Relaxed surfaces of Ag3SbTe3 (R-3)

Miller indices refer to the conventional cell with roughly a = 7.8 Å, c = 22.6 Å. A slab's termination, or an adsorbate's site, needn't be the most stable one. Unless it was free, the lattice is the bulk crystal's, which may come from another functional.

A (2-1-13) slab (18 Ag, 6 Sb and 18 Te atoms), relaxed in r2SCAN+rVV10 with the first 14 atoms held:
42
Lattice="8.6945 0 0 3.3715 12.8264 0 0 0 23.3735" pbc="T T F"
Ag 3.889 10.345 10.609
Ag 2.944 6.295 10.836
Ag 1.775 1.666 10.925
Te 4.02 3.508 11.206
Te 5.231 7.858 11.334
Te 6.316 11.967 11.342
Sb 5.434 0.857 11.707
Sb 6.632 5.113 11.667
Te 9.122 6.83 12.031
Te 10.206 10.938 12.04
Te 8.046 2.462 12.168
Ag 1.597 4.304 12.448
Ag 3.799 12.502 12.537
Ag 2.854 8.451 12.765
Te 1.612 1.644 7.542
Te 2.994 6.159 7.647
Te 3.975 10.341 7.863
Te 8.054 9.25 8.161
Sb 5.532 7.671 8.471
Sb 6.721 12.023 8.456
Te 6.797 4.978 8.631
Te 5.804 0.882 8.707
Ag 10.669 8.453 8.743
Ag 2.581 3.774 8.883
Ag 9.264 6 8.94
Ag 8.59 0.081 9.01
Ag 9.94 11.083 9.03
Ag 8.521 2.9 9.315
Ag 3.545 3.07 14.058
Ag 5.498 7.713 14.343
Ag 3.476 5.889 14.364
Ag 6.174 12.797 14.434
Ag 0.791 2.196 14.49
Ag 4.768 10.343 14.631
Te 5.269 0.992 14.742
Te 6.262 5.089 14.667
Sb 8.717 6.774 14.918
Sb 9.906 11.125 14.902
Te 7.384 9.546 15.212
Te 2.768 8.456 15.51
Te 3.75 12.637 15.726
Te 1.759 4.327 15.832

A (0001) slab (12 Ag, 4 Sb and 12 Te atoms), relaxed in r2SCAN+rVV10:
28
Lattice="7.6569 0 0 -3.8284 6.6311 0 0 0 29.2868" pbc="T T F"
Sb 0 0 7.731
Te 1.327 2.307 8.781
Te -2.494 4.328 8.781
Te 1.167 6.627 8.781
Ag 2.253 0.002 10.195
Ag 6.529 1.95 10.195
Ag 2.704 4.679 10.195
Ag 4.849 0.006 11.591
Ag 1.409 2.429 11.591
Ag 5.227 4.196 11.591
Te 2.449 0 13.023
Te -1.224 2.121 13.023
Te 2.603 4.51 13.023
Sb 3.828 2.21 14.641
Sb 0 4.421 14.646
Te 5.208 0 16.264
Te 1.225 2.121 16.264
Te -2.604 4.51 16.264
Ag -1.399 2.435 17.696
Ag 2.419 4.202 17.696
Ag -1.02 6.625 17.696
Ag 1.125 1.952 19.092
Ag -2.7 4.681 19.092
Ag 1.576 6.629 19.092
Te 2.662 0.004 20.506
Te 6.322 2.303 20.506
Te 2.501 4.324 20.506
Sb 0 0 21.556

A (3-2-15) slab (30 Ag, 10 Sb and 30 Te atoms), relaxed in r2SCAN+rVV10 with the first 28 atoms held:
70
Lattice="8.6945 0 0 3.3715 19.9757 0 0 0 25.1458" pbc="T T F"
Ag 9.212 4.786 10.578
Ag 9.122 13.919 10.658
Sb 6.632 19.425 10.728
Te 8.046 16.728 10.769
Te 1.86 2.212 10.868
Te 5.75 1.079 11.38
Ag 10.291 18.495 11.36
Te 2.944 6.258 11.577
Ag 1.775 8.819 11.597
Te 6.835 5.126 12.089
Sb 5.434 7.888 12.229
Te 4.02 10.586 12.188
Ag 2.944 13.394 12.299
Ag 8.177 2.552 12.379
Ag 9.122 6.582 12.846
Ag 3.889 17.424 12.767
Sb 6.632 12.088 12.917
Te 8.046 9.39 12.958
Te 5.231 14.85 13.057
Ag 10.291 11.157 13.548
Te 9.122 13.717 13.568
Ag 1.775 1.481 13.786
Te 6.316 18.897 13.766
Te 10.206 17.764 14.278
Sb 5.434 0.55 14.418
Te 4.02 3.248 14.377
Ag 2.944 6.057 14.488
Ag 2.854 15.19 14.568
Te 7.923 0.68 7.083
Te 4.498 4.159 7.681
Te 9.226 5.144 7.842
Te 6.802 19.547 7.782
Sb 1.739 1.95 7.928
Ag 7.216 3.216 7.85
Te 1.642 9.43 8.463
Ag 5.088 1.65 8.623
Sb 3.267 6.726 8.74
Ag 9.575 19.007 8.702
Ag 8.365 7.566 8.83
Ag 6.453 5.635 8.985
Te 2.901 13.816 9.21
Te 5.693 8.364 9.266
Ag 10.433 16.269 9.582
Ag 8.24 0.82 9.913
Te 6.942 12.507 9.887
Te 4.053 17.907 10.051
Ag 8.207 9.975 10.214
Sb 5.422 15.005 10.182
Ag 1.976 11.451 10.322
Ag 10.09 8.524 14.824
Ag 3.859 10 14.932
Sb 6.644 4.971 14.964
Te 8.013 2.069 15.095
Ag 3.826 19.155 15.232
Te 5.124 7.469 15.259
Ag 1.634 3.707 15.564
Te 9.165 6.16 15.936
Te 6.373 11.611 15.88
Ag 5.613 14.34 16.161
Ag 3.701 12.41 16.316
Ag 2.491 0.969 16.444
Sb 8.799 13.25 16.406
Ag 6.979 18.326 16.523
Te 10.425 10.546 16.683
Sb 10.327 18.026 17.218
Te 2.84 14.831 17.303
Ag 4.85 16.76 17.296
Te 5.264 0.429 17.363
Te 7.568 15.817 17.465
Te 4.143 19.296 18.063

A (3-1-21) slab (48 Ag, 16 Sb and 48 Te atoms), relaxed in r2SCAN+rVV10 with the first 22 atoms held:
112
Lattice="8.6945 0 0 -1.4201 17.5525 0 0 0 34.1558" pbc="T T F"
Te 4.674 3.697 15.209
Sb 5.212 14.694 15.413
Te 7.183 7.954 15.667
Ag 0.517 1.655 15.764
Ag 4.806 6.422 15.901
Te 6.835 0.124 15.998
Sb 7.385 10.936 16.252
Te 0.649 4.381 16.456
Ag 1.524 15.218 16.759
Ag 6.92 2.984 16.931
Te -0.993 13.93 16.992
Te 2.944 0.555 17.163
Ag 3.726 11.501 17.225
Ag -0.993 16.819 17.397
Te 1.303 10.104 17.7
Sb 3.261 3.549 17.903
Te 3.811 14.361 18.158
Ag 5.84 8.063 18.255
Ag 1.434 12.83 18.391
Te 3.463 6.531 18.489
Sb 4.014 17.344 18.743
Te 5.972 10.788 18.946
Te 4.732 2.097 7.431
Te 4.716 9.952 7.388
Te 6.776 6.253 7.718
Sb 5.27 12.724 8.24
Te 0.725 2.522 8.456
Te -0.63 12.36 8.617
Te 5.5 16.111 8.588
Sb 7.027 8.911 8.731
Ag 5.201 4.304 8.911
Ag 6.737 1.673 9.273
Te 1.606 16.421 9.515
Ag 8.103 4.673 9.584
Ag 3.092 10.285 9.573
Ag -1.059 17.536 9.708
Sb 3.231 1.942 9.782
Ag -1.182 14.719 9.945
Te 1.331 8.28 10.202
Ag 5.887 6.549 10.432
Ag 1.358 13.699 10.508
Ag 0.547 10.969 10.689
Te 3.932 12.703 10.808
Te 3.333 4.936 10.968
Sb 4.095 16.169 11.095
Ag -0.127 2.326 11.329
Te 6.013 9.159 11.473
Ag 3.654 7.607 11.932
Te 5.838 1.37 11.98
Ag 0.376 16.131 12.026
Te 8.241 5.284 12.305
Ag 2.99 10.339 12.339
Ag 5.619 4.35 12.37
Te 6.629 14.923 12.705
Sb -0.034 8.273 12.841
Ag 8.1 0.153 13.208
Te 1.883 1.459 13.166
Te 0.135 11.333 13.452
Ag 2.411 12.926 13.576
Sb 2.111 4.296 13.67
Te 2.594 15.616 13.974
Ag 4.88 8.813 14.288
Ag 0.083 14.383 14.438
Te 2.413 7.483 14.496
Te 4.903 11.692 14.673
Ag 7.072 5.104 14.845
Ag 2.322 10.312 15.039
Ag 8.324 4.174 19.117
Ag 3.574 9.381 19.311
Te 5.743 2.793 19.483
Ag 1.868 0.102 19.718
Te -0.461 7.002 19.659
Ag 5.766 5.672 19.868
Te 6.632 16.421 20.181
Sb -0.16 10.189 20.486
Ag 8.235 1.559 20.579
Te 1.816 3.152 20.703
Ag 2.546 14.332 20.948
Te 0.069 13.026 20.989
Sb 1.986 6.212 21.315
Te 2.597 17.114 21.451
Ag 7.656 4.146 21.817
Ag 5.027 10.135 21.786
Te 2.404 9.201 21.851
Ag 0.155 15.906 22.13
Ag 6.992 6.878 22.223
Te 4.808 13.115 22.175
Te 4.633 5.326 22.682
Ag 2.079 12.159 22.827
Sb 5.131 15.868 23.061
Te 7.313 9.549 23.188
Te 6.714 1.782 23.348
Ag 1.404 3.516 23.467
Ag 0.594 0.786 23.648
Ag 4.759 7.936 23.724
Te 0.62 6.205 23.954
Ag 1.714 17.319 24.21
Sb 7.415 12.544 24.374
Ag 1.591 14.502 24.448
Ag 7.554 4.2 24.583
Ag 2.543 9.812 24.571
Te -1.074 15.617 24.64
Ag 3.909 12.812 24.883
Ag 5.445 10.181 25.245
Sb 3.619 5.574 25.425
Te 2.581 2.125 25.539
Te 3.725 15.927 25.568
Te 1.226 11.963 25.699
Sb 5.376 1.762 25.916
Te 3.87 8.232 26.438
Te 5.914 12.388 26.725
Te 5.93 4.533 26.768

A (01-12) slab (12 Ag, 4 Sb and 12 Te atoms), relaxed in r2SCAN+rVV10 with the first 12 atoms held:
28
Lattice="7.6569 0 0 0 8.6945 0 0 0 24.7323" pbc="T T F"
Ag 2.4 5.75 10.223
Sb 3.828 2.062 10.441
Ag 4.901 7.098 10.78
Te 1.222 3.463 11.364
Te 2.453 8.267 11.531
Ag 6.329 4.806 11.822
Ag 1.328 5.84 12.91
Te 5.204 2.379 13.201
Te 6.435 7.183 13.368
Ag 2.756 3.548 13.952
Sb 3.828 8.584 14.292
Ag 5.256 4.896 14.51
Te 1.424 6.12 7.35
Te 2.701 1.891 7.678
Ag 3.709 7.494 8.244
Sb 0.597 3.576 8.473
Ag 1.113 0.015 8.918
Te 5.936 0.416 8.972
Te 5.004 4.624 9.339
Ag 7.22 6.483 9.414
Ag 0.437 4.163 15.318
Te 2.653 6.022 15.393
Te 1.721 1.535 15.76
Ag 6.544 1.936 15.814
Sb 7.06 7.069 16.26
Ag 3.948 3.152 16.488
Te 4.956 0.061 17.055
Te 6.233 4.526 17.382

A (11-20) slab (18 Ag, 6 Sb and 18 Te atoms), relaxed in r2SCAN+rVV10 with the first 16 atoms held:
42
Lattice="8.6945 0 0 1.9514 11.4199 0 0 0 25.8853" pbc="T T F"
Sb 2.062 3.785 11.028
Sb 8.584 7.635 11.028
Ag 7.098 4.124 12.101
Te 4.674 2.657 12.26
Te 8.786 10.418 12.25
Ag 0.517 0.544 12.356
Te 2.379 6.545 12.404
Ag 4.896 7.853 12.456
Ag 2.379 9.277 13.429
Ag 4.806 5.166 13.529
Te 4.896 10.585 13.482
Te 0.649 3.053 13.625
Te 7.183 6.712 13.635
Ag 6.92 1.586 13.784
Sb 3.261 1.925 14.857
Sb 7.385 9.495 14.857
Sb 3.394 2.058 7.528
Te 6.086 1.229 7.698
Te 3.426 4.753 8.498
Te 9.875 8.384 8.47
Ag 8.108 10.547 9.381
Ag 5.75 3.212 9.631
Te 8.288 4.806 9.632
Ag 5.654 5.987 9.563
Ag 8.209 1.814 9.729
Te 5.979 8.666 9.84
Ag 2.231 10.478 9.833
Te 2.285 0.895 9.906
Ag 3.345 7.746 10.051
Ag 3.93 9.384 15.834
Te 3.038 4.815 15.979
Te 9.99 8.464 16.045
Ag 5.044 6.652 16.052
Ag 5.808 3.895 16.157
Te 5.73 0.904 16.254
Ag 8.268 2.498 16.255
Ag 10.315 11.142 16.323
Ag 7.861 6.583 16.505
Te 1.897 0.957 17.388
Te 6.094 8.746 17.416
Te 7.931 4.481 18.187
Sb 1.929 3.652 18.357

A (4-3-14) slab (36 Ag, 12 Sb and 36 Te atoms), relaxed in r2SCAN+rVV10 with the first 32 atoms held:
84
Lattice="11.5855 0 0 -2.929 18.7731 0 0 0 24.6365" pbc="T T F"
Ag 0.623 0.638 10.402
Te 8.329 16.556 10.445
Ag 2.973 15.784 10.739
Te 3.923 18.639 10.696
Sb 7.508 2.835 10.875
Te 8.179 5.862 10.872
Ag 3.02 5.342 11.319
Ag 8.857 8.669 11.288
Te 3.76 8.057 11.398
Te 4.897 13.839 11.491
Ag -0.2 13.227 11.601
Ag 5.637 16.554 11.569
Sb 4.078 0.288 12.013
Te 0.478 16.034 12.017
Te 4.733 3.257 12.193
Ag 5.684 6.112 12.15
Te 0.327 5.34 12.443
Ag 10.962 2.485 12.486
Sb 0.983 8.309 12.623
Te 1.654 11.336 12.62
Ag 2.332 14.143 13.035
Ag 8.08 10.816 13.067
Te 8.82 13.531 13.145
Te 1.301 0.54 13.239
Ag 2.041 3.255 13.317
Ag 4.86 18.701 13.349
Te 8.467 2.735 13.764
Sb 9.138 5.762 13.761
Te 9.794 8.731 13.941
Ag -0.841 11.586 13.898
Ag 4.437 7.959 14.234
Te 5.388 10.814 14.191
Te 5.364 7.634 7.229
Ag 4.546 4.854 7.358
Te 6.756 13.91 7.42
Sb 5.81 10.992 7.648
Te 2.576 15.842 7.829
Te 2.962 11.027 8.015
Te 6.457 2.857 8.052
Te 1.943 5.011 8.155
Ag 6.944 5.527 8.4
Sb 2.809 7.764 8.648
Ag 4.362 13.333 8.688
Te -1.095 13.163 8.826
Ag 5.326 16.006 8.831
Te 3.003 0.497 9.095
Ag 1.678 13.519 9.115
Sb 0.062 16.462 9.116
Te 10.149 2.409 9.527
Ag 3.961 3.268 9.505
Ag 9.527 10.725 9.64
Ag 6.61 18.517 9.694
Ag 6.467 7.867 9.836
Ag 0.731 10.996 9.849
Te -0.208 8.428 9.872
Sb 7.872 13.752 10.153
Ag 1.088 3.481 10.312
Te 6.805 10.588 10.308
Ag 3.972 5.116 14.325
Te 6.912 16.782 14.329
Sb 5.845 13.618 14.483
Te 5.268 0.169 14.765
Ag 10.179 0.73 14.801
Ag 1.401 16.374 14.787
Ag 7.107 8.853 14.942
Ag 4.19 16.646 14.997
Ag 1.099 5.329 15.131
Te 6.497 6.188 15.11
Te 2.057 8.1 15.542
Sb 2.069 10.908 15.521
Ag 0.453 13.852 15.522
Ag 8.391 11.364 15.806
Te 3.227 14.207 15.811
Ag 9.355 14.037 15.949
Sb 2.252 0.833 15.989
Ag 9.702 3.07 16.237
Te 3.117 3.586 16.481
Te 10.189 5.74 16.585
Te -0.83 16.343 16.622
Te -0.445 11.528 16.807
Sb 7.907 16.378 16.988
Te 6.961 13.46 17.217
Ag 0.514 3.743 17.278
Te 11.282 0.963 17.408

A (3-1-27) slab (36 Ag, 12 Sb and 36 Te atoms), relaxed in r2SCAN+rVV10 with the first 30 atoms held:
84
Lattice="13.8871 0 0 0.8891 13.8586 0 0 0 26.3676" pbc="T T F"
Te 7.412 7.573 11.15
Te 10.696 4.847 11.267
Ag 10.524 1.867 11.644
Sb 7.624 4.563 11.565
Ag 4.601 6.911 11.562
Te 7.743 1.476 11.828
Ag 1.647 3.745 11.932
Te 4.633 4.122 11.939
Te 5.921 12.123 12.454
Ag 8.907 12.5 12.46
Te 1.923 0.91 12.564
Ag 13.028 0.52 12.749
Ag 5.954 9.334 12.83
Sb 2.931 11.682 12.828
Te 13.745 11.397 13.125
Te 3.142 8.672 13.242
Sb 13.956 8.387 13.54
Ag 10.933 10.735 13.537
Ag 2.97 5.691 13.619
Te 14.075 5.3 13.803
Ag 7.98 7.569 13.907
Te 10.966 7.946 13.914
Te 11.365 2.088 14.429
Ag 0.463 2.465 14.436
Te 8.255 4.734 14.539
Ag 5.474 4.344 14.724
Sb 8.374 1.647 14.803
Ag 12.286 13.158 14.806
Te 5.302 1.363 15.101
Te 9.475 12.496 15.217
Te 8.643 0.044 7.15
Te 10.927 7.549 7.602
Te 6.574 10.389 7.626
Sb 9.368 11.119 7.748
Ag 7.093 13.042 8.159
Ag 12.707 5.579 8.306
Te 3.882 7.255 8.337
Te 7.171 4.375 8.523
Te 4.218 1.061 8.717
Ag 9.804 5.32 8.694
Ag 7.113 1.672 8.98
Sb 4.367 4.436 9.033
Te 0.956 3.866 9.056
Ag 1.382 6.626 9.179
Sb 1.549 0.434 9.691
Te 2.324 11.469 9.685
Ag 5.022 12.064 9.737
Ag 9.375 0.099 9.839
Ag 5.412 9.129 9.833
Ag 12.306 3.065 9.85
Te 12.206 0.321 10.025
Ag 7.553 10.869 10.445
Sb 10.681 7.894 10.454
Ag 2.703 8.721 10.503
Te 10.358 10.991 10.519
Te 13.573 8.411 10.602
Ag 13.486 5.571 11.037
Ag 2.512 0.639 15.33
Te 6.529 9.078 15.848
Te 3.314 11.658 15.766
Ag 9.334 9.2 15.923
Ag 14.184 11.348 15.865
Sb 6.207 12.175 15.913
Te 3.792 5.889 16.342
Ag 3.692 3.145 16.517
Ag 6.623 6.112 16.529
Ag 11.475 10.939 16.534
Ag 11.865 8.004 16.63
Sb 0.562 5.776 16.676
Te 0.676 8.6 16.683
Ag 1.618 13.442 17.189
Sb 11.631 1.774 17.334
Te 1.155 2.344 17.312
Ag 8.885 4.538 17.387
Ag 6.194 0.89 17.673
Te 11.78 5.149 17.65
Te 8.827 1.836 17.845
Te 13.005 12.814 18.03
Ag 3.291 0.631 18.061
Ag 9.794 7.027 18.209
Sb 7.519 8.95 18.62
Te 10.314 9.68 18.742
Te 5.96 12.52 18.766
Te 7.355 6.166 19.217

A (3-1-27) slab (54 Ag, 18 Sb and 54 Te atoms), relaxed in r2SCAN+rVV10 with the first 28 atoms held:
126
Lattice="13.8871 0 0 0.8891 13.8586 0 0 0 32.2931" pbc="T T F"
Te 11.365 2.088 14.429
Ag 0.463 2.465 14.436
Te 8.255 4.734 14.539
Ag 5.474 4.344 14.724
Sb 8.374 1.647 14.803
Ag 12.286 13.158 14.806
Te 5.302 1.363 15.101
Te 9.475 12.496 15.217
Ag 2.49 0.701 15.512
Sb 6.402 12.211 15.515
Ag 9.302 9.515 15.594
Te 6.521 9.125 15.779
Ag 14.313 11.393 15.882
Te 3.411 11.77 15.889
Te 3.81 5.913 16.404
Ag 6.796 6.289 16.411
Te 0.701 8.558 16.515
Ag 11.806 8.168 16.699
Ag 3.843 3.123 16.781
Sb 0.82 5.472 16.778
Te 11.634 5.187 17.076
Te 1.031 2.461 17.192
Sb 11.846 2.177 17.49
Ag 8.823 4.525 17.488
Ag 1.748 13.339 17.569
Te 12.854 12.949 17.754
Ag 5.869 1.359 17.858
Te 8.855 1.736 17.864
Te 8.69 0.03 7.188
Te 10.862 7.339 7.588
Te 6.688 10.267 7.706
Sb 9.481 11.089 7.717
Ag 12.758 5.508 8.26
Te 3.876 7.185 8.31
Ag 7.24 12.936 8.282
Te 7.219 4.361 8.473
Te 4.234 0.894 8.736
Te 0.907 3.746 8.899
Sb 4.391 4.388 8.947
Ag 9.954 5.112 8.896
Ag 7.079 1.663 8.984
Ag 1.433 6.438 9.295
Ag 5.087 11.844 9.567
Sb 1.54 0.409 9.752
Ag 5.628 8.748 9.799
Ag 9.301 0.01 9.928
Te 12.151 0.325 9.886
Ag 12.265 3.082 9.943
Te 2.406 11.363 9.885
Sb 10.818 7.789 10.446
Te 13.671 8.391 10.489
Te 10.369 10.886 10.485
Ag 2.918 8.431 10.626
Ag 7.558 10.656 10.619
Ag 13.368 5.57 11.057
Te 7.657 7.505 11.245
Sb 7.67 4.481 11.47
Te 10.652 4.737 11.54
Ag 10.486 1.747 11.724
Ag 1.543 3.695 11.7
Te 7.671 1.405 11.847
Te 4.566 4.064 11.812
Ag 4.958 6.854 11.966
Ag 8.941 12.455 12.418
Ag 13.041 0.64 12.527
Te 5.954 12.155 12.479
Te 2 0.915 12.558
Ag 6.019 9.384 12.815
Sb 2.918 11.591 12.778
Te 13.752 11.417 13.116
Te 3.171 8.66 13.335
Sb 13.883 8.439 13.497
Ag 2.965 5.592 13.597
Ag 10.937 10.758 13.561
Te 14.107 5.268 13.767
Te 10.978 8.009 13.862
Ag 7.971 7.565 13.991
Ag 13.138 10.118 18.302
Te 10.131 9.674 18.431
Te 7.002 12.414 18.526
Ag 10.171 6.925 18.732
Ag 4.257 12.091 18.696
Sb 7.226 9.244 18.796
Te 4.051 9.022 18.958
Te 7.357 6.266 19.177
Sb 4.303 6.092 19.515
Ag 1.203 8.299 19.479
Te 4.333 2.909 19.735
Ag 7.179 3.184 19.766
Te 1.268 5.528 19.814
Ag 12.168 5.227 19.875
Ag 2.264 10.829 20.327
Te 12.548 2.419 20.447
Te 2.656 13.619 20.481
Ag 4.79 0.129 20.594
Ag 9.734 2.078 20.569
Te 10.457 12.945 20.753
Sb 13.439 13.202 20.823
Te 13.452 10.177 21.048
Ag 7.741 12.113 21.236
Ag 13.551 7.027 21.674
Ag 4.303 9.252 21.667
Te 10.74 6.797 21.808
Te 7.438 9.292 21.804
Sb 10.29 9.894 21.847
Ag 7.954 0.742 22.35
Te 8.069 3.499 22.407
Ag 10.919 3.814 22.365
Te 4.816 6.32 22.408
Sb 4.793 3.416 22.541
Ag 1.594 8.935 22.495
Ag 2.135 5.839 22.726
Ag 5.788 11.245 22.998
Ag 13.141 2.161 23.309
Sb 2.831 13.295 23.346
Te 5.425 0.078 23.394
Ag 11.154 12.571 23.397
Te 2.099 2.93 23.557
Te 13.89 13.322 23.82
Ag 13.869 4.747 24.011
Te 3.346 10.498 23.983
Ag 8.351 12.175 24.033
Sb 11.628 6.594 24.576
Te 0.533 7.416 24.587
Te 10.247 10.344 24.705
Te 11.53 3.794 25.105

A (3-2-12) slab (30 Ag, 10 Sb and 30 Te atoms), relaxed in r2SCAN+rVV10 with the first 26 atoms held:
70
Lattice="11.5855 0 0 3.596 13.4134 0 0 0 26.7701" pbc="T T F"
Ag 3.02 4.858 11.308
Sb 7.674 13.169 11.337
Te 3.76 7.539 11.739
Ag 8.857 8.16 11.71
Te 4.733 2.676 11.902
Ag 10.962 1.873 12.092
Ag 5.684 5.512 12.232
Te 11.913 4.709 12.422
Ag 11.385 12.638 12.614
Te 4.897 13.26 12.585
Ag 2.041 2.527 13.016
Sb 12.568 7.63 12.987
Te 8.467 1.954 13.392
Te 13.239 10.631 13.378
Sb 9.138 4.955 13.783
Ag 8.08 10.057 13.754
Te 8.82 12.738 14.185
Ag 13.917 13.36 14.156
Te 9.794 7.875 14.348
Ag 4.437 7.072 14.538
Ag 10.744 10.712 14.678
Te 5.388 9.909 14.868
Te 6.361 5.046 15.031
Ag 1.264 4.424 15.06
Sb 6.043 12.829 15.433
Ag 7.101 7.727 15.462
Ag 4.386 5.06 7.405
Te 6.47 2.936 7.457
Te 5.395 7.711 7.533
Te 1.869 4.862 8.384
Ag 6.914 5.461 8.373
Sb 5.691 10.9 8.418
Te 3.053 0.363 8.571
Te 14.491 10.897 8.799
Sb 2.733 7.579 8.997
Te 10.342 2.211 9.17
Ag 4.224 3.021 9.208
Ag 4.176 13.275 9.658
Te 10.386 12.935 9.857
Sb 7.581 2.508 10.062
Ag 1.521 2.551 10.103
Ag 6.391 7.533 10.163
Te 11.393 8.059 10.198
Ag 9.616 10.313 10.251
Ag 13.14 13.242 10.389
Ag 12.382 10.593 10.731
Te 8.156 5.465 10.924
Te 6.864 10.194 10.974
Te 3.257 2.391 15.796
Te 1.965 7.12 15.846
Ag 9.324 1.991 16.039
Ag 12.163 12.756 16.381
Ag 12.09 2.271 16.519
Te 10.314 4.526 16.572
Ag 3.73 5.052 16.607
Ag 8.6 10.034 16.667
Sb 14.126 10.077 16.708
Te 14.917 13.063 16.913
Ag 9.541 12.723 17.112
Ag 5.897 9.564 17.562
Te 11.365 10.374 17.6
Sb 7.388 5.006 17.773
Te 7.215 1.688 17.971
Te 7.068 12.221 18.199
Sb 4.43 1.685 18.352
Ag 3.207 7.124 18.397
Te 8.252 7.722 18.386
Te 4.726 4.874 19.237
Te 3.651 9.649 19.313
Ag 5.735 7.524 19.365

A (20-25) slab (24 Ag, 8 Sb and 24 Te atoms), relaxed in r2SCAN+rVV10 with the first 24 atoms held:
56
Lattice="7.6569 0 0 -3.8284 18.6105 0 0 0 25.0432" pbc="T T F"
Te 1.231 11.609 10.592
Sb 0 0.352 10.769
Ag 6.584 4.165 10.774
Te 2.453 7.719 10.819
Ag -2.5 15.375 10.924
Ag 2.5 13.97 11.451
Te 1.375 3.016 11.557
Ag 4.901 6.57 11.602
Sb 3.828 10.383 11.607
Te -1.231 17.736 11.784
Ag 1.428 16.479 12.419
Te -1.222 8.985 12.535
Te -2.607 13.024 12.508
Ag 2.4 5.53 12.624
Te 5.06 4.273 13.259
Sb 0 11.626 13.437
Ag -1.072 15.439 13.441
Te 6.282 0.382 13.487
Ag 1.328 8.039 13.592
Ag -1.328 6.634 14.119
Te 1.375 14.29 14.224
Sb 0 3.047 14.274
Ag -2.756 17.844 14.269
Te 2.597 10.4 14.452
Te 2.199 4.807 7.163
Te -1.4 14.711 7.931
Te 1.157 0.238 7.97
Ag -0.003 3.38 8.156
Sb 3.973 7.935 8.37
Ag 2.751 2.418 8.561
Ag 4.532 4.613 8.766
Te 4.823 10.657 8.763
Sb -0.599 17.303 8.917
Ag 3.818 13.393 9.022
Te -1.277 6.669 9.102
Ag 0.998 14.041 9.086
Te 5.527 1.904 9.186
Ag 1.639 5.159 9.808
Te 2.642 16.274 9.871
Ag -1.298 12.825 10.104
Ag 5.127 9.184 14.94
Te 1.187 5.735 15.172
Ag 2.189 16.85 15.235
Te 2.13 1.494 15.857
Te -2.552 15.34 15.941
Ag 2.831 7.968 15.958
Ag 0.011 8.616 16.021
Sb 4.427 4.706 16.126
Te -0.994 11.352 16.28
Ag -0.703 17.396 16.277
Ag 4.906 0.981 16.483
Sb -0.144 14.074 16.673
Ag 0.003 0.019 16.888
Te 6.5 3.161 17.073
Te 5.228 7.298 17.112
Te 1.63 17.202 17.88
